Relaxed surfaces of Sc10Sb3Ge3 (Amm2)

Miller indices refer to the conventional cell with roughly a = 5.9 Å, b = 14.2 Å, c = 8.2 Å. A slab's termination, or an adsorbate's site, needn't be the most stable one. Unless it was free, the lattice is the bulk crystal's, which may come from another functional.

A (100) slab with Ge2Sb7Sc13 beyond the crystal's formula (5 Ge, 10 Sb and 23 Sc atoms), relaxed in r2SCAN:
38
Lattice="8.1738 0 0 -4.0869 7.1045 0 0 0 26.7491" pbc="T T F"
Sb 3.171 0 7.345
Sb -1.581 2.748 7.317
Sb 2.506 4.357 7.317
Sc 6.113 0 7.661
Sc 1.046 1.806 7.748
Sc -3.041 5.298 7.748
Sc 4.081 2.413 8.855
Sc -0.006 4.691 8.855
Sb 5.01 0 10.433
Sc -0.963 1.833 10.414
Ge 1.593 2.757 10.423
Ge -2.494 4.347 10.423
Sc 3.124 5.272 10.414
Sc 1.969 0 10.471
Sc 4.042 2.364 11.859
Sc -0.045 4.74 11.859
Ge 3.199 0 13.375
Sc 6.136 0 13.375
Sc 1.053 1.673 13.375
Sb 6.573 2.771 13.375
Sb 2.486 4.334 13.375
Sc -3.034 5.431 13.375
Sc 4.042 2.364 14.89
Sc -0.045 4.74 14.89
Sc 1.969 0 16.278
Sb 5.01 0 16.317
Sc -0.963 1.833 16.335
Ge 1.593 2.757 16.326
Ge -2.494 4.347 16.326
Sc 3.124 5.272 16.335
Sc 4.081 2.413 17.894
Sc -0.006 4.691 17.894
Sc 1.046 1.806 19.001
Sc -3.041 5.298 19.001
Sc 6.113 0 19.088
Sb 3.171 0 19.404
Sb -1.581 2.748 19.432
Sb 2.506 4.357 19.432

A (100) slab with Sb6Sc6 beyond the crystal's formula (12 Ge, 18 Sb and 46 Sc atoms), relaxed in r2SCAN:
76
Lattice="8.1961 0 0 -0.0445 14.1703 0 0 0 26.7491" pbc="T T F"
Sb 3.168 0.018 7.319
Sb 6.617 2.746 7.309
Sb 7.22 7.056 7.308
Sb 2.473 9.791 7.32
Sb 6.571 11.42 7.345
Sc 1.112 1.938 7.603
Ge 2.511 4.369 7.656
Sc 5.02 5.266 7.736
Sc 2.015 6.985 7.733
Sc 5.102 8.864 7.651
Sc 1.002 12.362 7.742
Sc 6.076 14.169 7.747
Sc 4.138 2.381 8.846
Sc 8.164 4.762 8.845
Sc 0.009 9.404 8.843
Sc 4.016 11.833 8.845
Sc 7.104 1.742 10.407
Sb 1.587 2.758 10.431
Ge 5.677 4.323 10.433
Sc 6.133 7.002 10.414
Ge 0.883 7.078 10.431
Sc 2.966 8.826 10.405
Sb 5.653 9.827 10.427
Ge 1.551 11.412 10.413
Sc 2.017 14.1 10.396
Ge 4.967 14.166 10.415
Sc 3.097 5.382 10.476
Sc 7.167 12.458 10.466
Sc 4.11 2.388 11.861
Sc 0.004 4.753 11.862
Sc -0.011 9.488 11.854
Sc 4.083 11.845 11.853
Sb 3.194 -0.001 13.375
Sc 1.011 1.757 13.375
Sb 6.592 2.763 13.375
Ge 2.48 4.307 13.375
Sc 5 5.337 13.375
Sc 2.105 7.003 13.375
Sb 7.279 7.092 13.375
Sc 5.089 8.846 13.375
Sb 2.471 9.854 13.375
Ge 6.553 11.393 13.375
Sc 0.876 12.42 13.375
Sc 6.172 14.088 13.375
Sc 4.11 2.388 14.888
Sc 0.004 4.753 14.887
Sc -0.011 9.488 14.895
Sc 4.083 11.845 14.896
Sc 7.104 1.742 16.342
Sb 1.587 2.758 16.318
Ge 5.677 4.323 16.316
Sc 3.097 5.382 16.273
Sc 6.133 7.002 16.335
Ge 0.883 7.078 16.318
Sc 2.966 8.826 16.344
Sb 5.653 9.827 16.322
Ge 1.551 11.412 16.336
Sc 7.167 12.458 16.283
Ge 4.967 14.166 16.334
Sc 2.017 14.1 16.353
Sc 4.138 2.381 17.903
Sc 8.164 4.762 17.904
Sc 0.009 9.404 17.907
Sc 4.016 11.833 17.904
Sc 5.02 5.266 19.013
Sc 2.015 6.985 19.017
Sc 1.002 12.362 19.007
Sc 6.076 14.169 19.002
Sc 1.112 1.938 19.146
Ge 2.511 4.369 19.093
Sc 5.102 8.864 19.098
Sb 3.168 0.018 19.43
Sb 6.617 2.746 19.44
Sb 7.22 7.056 19.441
Sb 2.473 9.791 19.429
Sb 6.571 11.42 19.404

A (100) slab with GeSb8Sc13 beyond the crystal's formula (4 Ge, 11 Sb and 23 Sc atoms), relaxed in r2SCAN:
38
Lattice="8.1738 0 0 -4.0869 7.1045 0 0 0 26.7491" pbc="T T F"
Sb 5.003 0 7.281
Sb 1.581 2.754 7.32
Sb 5.667 4.35 7.32
Sc 2.06 0 7.746
Sc 7.139 1.796 7.659
Sc 3.052 5.308 7.659
Sc 4.077 2.318 8.82
Sc -0.01 4.787 8.82
Ge 3.199 0 10.416
Sc 6.093 0 10.388
Sb -1.587 2.776 10.433
Sb 2.5 4.329 10.433
Sc 1.065 1.69 10.471
Sc -3.022 5.414 10.471
Sc 4.054 2.355 11.901
Sc -0.033 4.749 11.901
Sc 1.976 0 13.375
Sb 5.027 0 13.375
Sc -0.927 1.801 13.375
Ge 1.601 2.765 13.375
Ge -2.486 4.34 13.375
Sc 3.159 5.304 13.375
Sc 4.054 2.355 14.848
Sc -0.033 4.749 14.848
Ge 3.199 0 16.333
Sc 1.065 1.69 16.278
Sb -1.587 2.776 16.317
Sb 2.5 4.329 16.317
Sc -3.022 5.414 16.278
Sc 6.093 0 16.361
Sc 4.077 2.318 17.929
Sc -0.01 4.787 17.929
Sc 2.06 0 19.003
Sc 7.139 1.796 19.09
Sc 3.052 5.308 19.09
Sb 1.581 2.754 19.429
Sb 5.667 4.35 19.429
Sb 5.003 0 19.468

A (100) slab with GeSb11Sc16 beyond the crystal's formula (10 Ge, 20 Sb and 46 Sc atoms), relaxed in r2SCAN:
76
Lattice="8.1961 0 0 -0.0445 14.1703 0 0 0 26.7491" pbc="T T F"
Sb 1.558 2.716 7.289
Sb 5.668 4.334 7.308
Sb 0.895 7.089 7.324
Sb 5.648 9.842 7.268
Sb 1.535 11.456 7.321
Sc 2.245 0.001 7.596
Ge 5.067 0.003 7.63
Sc 3.021 8.897 7.644
Sc 7.1 1.705 7.666
Sc 3.035 5.28 7.733
Sc 6.141 7.087 7.656
Sc 7.075 12.469 7.741
Sc 4.075 2.373 8.812
Sc 0.023 4.692 8.807
Sc 8.116 9.501 8.807
Sc 4.129 11.815 8.814
Sc 1.038 1.785 10.374
Sb 6.584 2.76 10.442
Ge 2.476 4.306 10.408
Sb 7.274 7.078 10.423
Sc 5.109 8.886 10.389
Sb 2.456 9.851 10.422
Ge 6.556 11.396 10.424
Sc 0.891 12.42 10.449
Sb 3.168 14.164 10.436
Sc 5.007 5.32 10.467
Sc 2.08 7.004 10.459
Sc 6.159 14.088 10.48
Sc 4.087 2.405 11.901
Sc 0.014 4.749 11.897
Sc -0.026 9.481 11.896
Sc 4.078 11.825 11.903
Sc 7.093 1.697 13.375
Sb 1.562 2.727 13.375
Ge 5.674 4.321 13.375
Sc 3.091 5.374 13.375
Sc 6.102 6.992 13.375
Ge 0.881 7.077 13.375
Sc 2.976 8.788 13.375
Sb 5.645 9.812 13.375
Ge 1.55 11.402 13.375
Sc 7.164 12.46 13.375
Sc 1.961 14.074 13.375
Ge 4.949 14.162 13.375
Sc 4.087 2.405 14.848
Sc 4.078 11.825 14.846
Sc 0.014 4.749 14.853
Sc -0.026 9.481 14.853
Sb 6.584 2.76 16.307
Ge 2.476 4.306 16.341
Sc 5.007 5.32 16.282
Sc 2.08 7.004 16.29
Sb 7.274 7.078 16.326
Sb 2.456 9.851 16.327
Ge 6.556 11.396 16.325
Sc 0.891 12.42 16.301
Sc 6.159 14.088 16.269
Sb 3.168 14.164 16.313
Sc 1.038 1.785 16.375
Sc 5.109 8.886 16.361
Sc 4.075 2.373 17.937
Sc 0.023 4.692 17.942
Sc 8.116 9.501 17.942
Sc 4.129 11.815 17.935
Sc 3.035 5.28 19.016
Sc 7.075 12.469 19.008
Ge 5.067 0.003 19.119
Sc 7.1 1.705 19.083
Sc 6.141 7.087 19.093
Sc 3.021 8.897 19.106
Sc 2.245 0.001 19.154
Sb 5.668 4.334 19.441
Sb 0.895 7.089 19.425
Sb 1.535 11.456 19.428
Sb 1.558 2.716 19.46
Sb 5.648 9.842 19.481

A (100) slab with GeSb2Sc3 beyond the crystal's formula (7 Ge, 8 Sb and 23 Sc atoms), relaxed in r2SCAN:
38
Lattice="8.1738 0 0 -4.0869 7.1045 0 0 0 26.7491" pbc="T T F"
Sb -1.558 2.728 7.309
Sb 2.529 4.376 7.309
Sc 5.947 0 7.59
Ge 3.133 0 7.651
Sc 1.105 1.729 7.734
Sc -2.982 5.376 7.734
Sc 4.069 2.407 8.831
Sc -0.018 4.698 8.831
Sb 4.993 0 10.423
Sc -0.957 1.814 10.398
Ge 1.598 2.766 10.423
Ge -2.489 4.339 10.423
Sc 3.13 5.291 10.398
Sc 1.97 0 10.471
Sc 4.055 2.37 11.857
Sc -0.032 4.734 11.857
Ge 3.211 0 13.375
Sc 6.154 0 13.375
Sc 1.061 1.67 13.375
Sb -1.594 2.769 13.375
Sb 2.493 4.335 13.375
Sc -3.026 5.435 13.375
Sc 4.055 2.37 14.893
Sc -0.032 4.734 14.893
Sc 1.97 0 16.278
Sb 4.993 0 16.326
Ge 1.598 2.766 16.326
Ge -2.489 4.339 16.326
Sc -0.957 1.814 16.351
Sc 3.13 5.291 16.351
Sc 4.069 2.407 17.918
Sc -0.018 4.698 17.918
Sc 1.105 1.729 19.016
Sc -2.982 5.376 19.016
Ge 3.133 0 19.098
Sc 5.947 0 19.159
Sb -1.558 2.728 19.44
Sb 2.529 4.376 19.44

A (100) slab with Sb3Sc3 beyond the crystal's formula (6 Ge, 9 Sb and 23 Sc atoms), relaxed in r2SCAN:
38
Lattice="8.1738 0 0 -4.0869 7.1045 0 0 0 26.7491" pbc="T T F"
Sb 1.575 2.721 7.313
Sb 0.952 7.089 7.276
Sc 7.059 1.936 7.59
Ge 5.647 4.383 7.629
Sc 3.151 5.286 7.653
Sc -2.057 7.015 7.731
Sc 4.075 2.329 8.797
Sc -0.022 4.791 8.8
Ge 3.208 0 10.416
Sc 6.113 0.008 10.375
Sc 1.052 1.681 10.445
Sb -1.598 2.789 10.424
Sb 2.496 4.323 10.431
Sc -3.022 5.418 10.471
Sc 4.052 2.344 11.896
Sc -0.027 4.742 11.899
Sc -0.919 1.788 13.375
Ge 1.601 2.762 13.375
Ge -2.483 4.333 13.375
Sc 3.165 5.301 13.375
Sc -2.114 7.101 13.375
Sb 0.944 7.1 13.375
Sc 4.052 2.344 14.853
Sc -0.027 4.742 14.851
Ge 3.208 0 16.333
Sc 1.052 1.681 16.304
Sb -1.598 2.789 16.325
Sb 2.496 4.323 16.318
Sc -3.022 5.418 16.278
Sc 6.113 0.008 16.374
Sc -0.022 4.791 17.949
Sc 4.075 2.329 17.952
Sc -2.057 7.015 19.018
Ge 5.647 4.383 19.121
Sc 3.151 5.286 19.096
Sc 7.059 1.936 19.159
Sb 1.575 2.721 19.436
Sb 0.952 7.089 19.473
